Relaxed crystal structures

AlSnSbO6 (P312), relaxed in r2SCAN:
{"group": "P312", "cell": {"a": 4.996, "c": 4.439}, "sites": [["Sb", "1c", "1/3", "2/3", 0], ["Al", "1e", "2/3", "1/3", 0], ["Sn", "1b", 0, 0, 0.5], ["O", "6l", 0.3517, 0.0107, 0.2355]]}

GaSnAsO6 (P312), relaxed in r2SCAN:
{"group": "P312", "cell": {"a": 4.896, "c": 4.417}, "sites": [["Ga", "1c", "1/3", "2/3", 0], ["As", "1e", "2/3", "1/3", 0], ["Sn", "1b", 0, 0, 0.5], ["O", "6l", 0.3604, 0.0171, 0.2319]]}

SnGe2O6 (P321), relaxed in r2SCAN:
{"group": "P321", "cell": {"a": 8.373, "c": 4.475}, "sites": [["Sn", "3e", 0.6403, 0, 0], ["Ge", "1a", 0, 0, 0], ["Ge", "2d", "1/3", "2/3", 0.5085], ["Ge", "3f", 0.3055, 0, 0.5], ["O", "6g", 0.1045, 0.8898, 0.7644], ["O", "6g", 0.4674, 0.585, 0.7323], ["O", "6g", 0.2264, 0.7794, 0.2834]]}
